Relaxed structures from a DFT study of N on O's site in amorphous In-Ga-Zn oxide (In:Ga:Zn = 1:3:2)

They can include metastable forms and reference structures, such as a clean host or a free molecule. Learned potentials proposed many of the starting structures, and made any amorphous part.

A periodic cell (Ga36In12NO95Zn24, charge -1), relaxed in HSE06:
168
Lattice="12.7676 0 0 0 12.7676 0 0 0 12.7676" pbc="T T T"
In 3.015 2.388 0.001
Ga 2.457 5.953 0.024
O 8.81 6.442 0.202
O 11.348 0.369 0.367
O 3.507 4.481 0.4
Ga 7.234 7.458 0.444
Ga 8.977 3.933 0.541
In 12.413 4.38 0.615
O 5.739 6.314 0.644
N 7.214 9.378 0.714
O 4.252 9.052 0.781
Zn 9.442 0.29 1.043
O 0.482 8.503 0.99
Ga 2.371 9.176 1.105
Ga 8.815 10.194 1.085
Ga 12.59 1.404 1.213
Ga 11.753 9.522 1.186
O 6.748 0.738 1.255
O 11.579 6.35 1.28
O 9.033 2.152 1.367
O 6.721 3.858 1.506
O 2.504 7.266 1.461
O 10.066 8.855 1.475
Zn 2.458 12.314 1.591
Ga 5.472 12.304 1.67
O 1.194 5.2 1.751
Zn 4.394 7.074 1.921
Zn 5.741 9.535 1.938
Ga 7.318 2.245 2.072
O 2.582 2.613 2.085
O 11.93 2.9 2.09
Ga 0.533 6.942 2.05
In 9.611 6.709 2.214
O 9.46 4.546 2.297
O 0.823 0.392 2.359
O 2.254 10.532 2.375
O 9.039 11.505 2.442
Ga 2.718 4.37 2.499
O 7.521 7.029 2.491
O 4.054 0.141 2.653
Zn 6.349 5.311 2.678
O 11.921 10.337 2.815
O 4.234 5.351 3.034
O 5.855 11.14 3.074
Ga 10.585 3.424 3.235
O 5.231 8.265 3.349
Zn 2.05 1.595 3.62
In 0.803 11.364 3.668
O 0.237 7.631 3.78
Zn 10.425 11.377 3.797
O 7.117 2.075 3.897
Zn 11.33 8.615 3.914
Zn 7.604 11.036 3.913
O 1.897 4.698 4.229
O 10.008 7.212 4.18
Ga 6.853 7.647 4.164
O 10.127 1.938 4.282
Ga 4.171 12.002 4.303
O 11.435 4.424 4.584
O 6.59 5.814 4.592
O 7.794 9.189 4.621
Zn 3.435 5.859 4.723
O 2.314 12.566 4.662
Zn 5.417 1.884 4.818
O 2.927 7.71 4.821
O 11.943 12.24 4.758
Ga 8.481 1.428 4.916
Ga 4.364 8.8 4.912
O 3.584 2.415 4.982
Ga 0.425 4.038 5.014
O 8.637 12.31 5.018
O 0.679 2.179 5.124
Ga 1.236 8.199 5.224
O 10.653 9.919 5.192
O 3.785 10.457 5.282
O 5.452 0.023 5.42
Zn 10.069 5.709 5.441
O 1.002 10.054 5.492
In 11.628 1.277 5.65
O 5.697 8.028 5.887
O 8.689 4.388 5.998
Ga 6.925 4.816 6.061
In 9.19 8.791 6.088
Zn 2.331 1.168 6.236
O 5.761 3.33 6.354
Ga 3.841 3.506 6.472
In 11.923 10.969 6.544
O 3.419 5.294 6.615
Ga 2.362 11.041 6.574
O 8.403 1.622 6.757
O 0.489 4.622 6.816
O 9.828 7.063 6.904
O 0.997 7.433 6.881
Ga 8.782 12.219 6.893
O 3.353 12.497 7.152
O 10.588 12.601 7.177
O 0.786 12.143 7.341
Ga 5.217 12.344 7.274
O 11.326 2.357 7.378
Ga 1.801 5.847 7.356
Zn 9.357 3.313 7.479
O 8.859 10.34 7.519
O 2.764 2.573 7.623
O 6.42 5.721 7.629
Ga 5.785 7.459 7.587
Zn 6.731 2.064 7.708
O 7.15 12.182 7.713
O 5.25 10.537 7.941
Ga 12.171 3.836 8.038
O 11.743 9.542 7.986
O 2.372 9.893 8.088
Zn 0.72 8.795 8.347
O 10.528 4.647 8.424
O 7.074 8.494 8.432
Ga 7.08 10.409 8.407
O 5.324 1.079 8.467
O 4.299 7.686 8.626
Zn 10.883 0.937 8.852
In 10.098 6.681 8.879
Ga 4.001 9.522 8.87
O 7.601 3.331 8.963
Zn 10.241 10.039 9.071
O 1.871 5.8 9.165
Ga 1.092 12.189 9.152
In 3.547 1.576 9.255
Ga 6.873 5.017 9.324
O 12.668 3.678 9.791
Zn 3.778 6.113 9.806
O 8.233 6.14 9.789
O 2.761 12.491 9.83
O 9.546 8.461 9.944
O 10.127 11.913 9.926
O 12.68 0.784 9.961
O 9.991 2.23 10.037
Ga 7.783 7.944 10.072
O 0.687 8.163 10.214
O 7.418 10.643 10.246
O 0.244 10.99 10.203
O 5.356 5.011 10.327
Zn 10.804 4.003 10.418
O 11.441 6.228 10.45
Ga 0.571 6.326 10.396
Ga 8.264 2.481 10.526
O 4.422 9.892 10.633
Ga 0.687 2.323 10.715
O 2.485 2.553 10.683
Ga 8.512 11.971 10.848
O 7.613 0.802 10.91
O 6.535 7.961 11.373
Ga 0.553 9.561 11.351
In 11.608 12.062 11.418
O 3.239 6.916 11.457
In 3.419 11.498 11.56
O 7.815 3.684 11.843
Zn 4.553 8.208 11.785
Zn 6.364 10.125 11.841
O 4.991 2.396 12.04
O 0.858 5.509 11.981
Zn 6.111 0.896 12.115
Zn 10.561 6.415 12.177
O 10.572 4.277 12.334
O 2.032 10.101 12.267
O 11.789 10.148 12.251
In 5.623 4.388 12.404
O 9.114 11.569 12.545
O 0.536 2.492 12.581
O 5.312 11.816 12.6
O 2.681 0.311 12.675
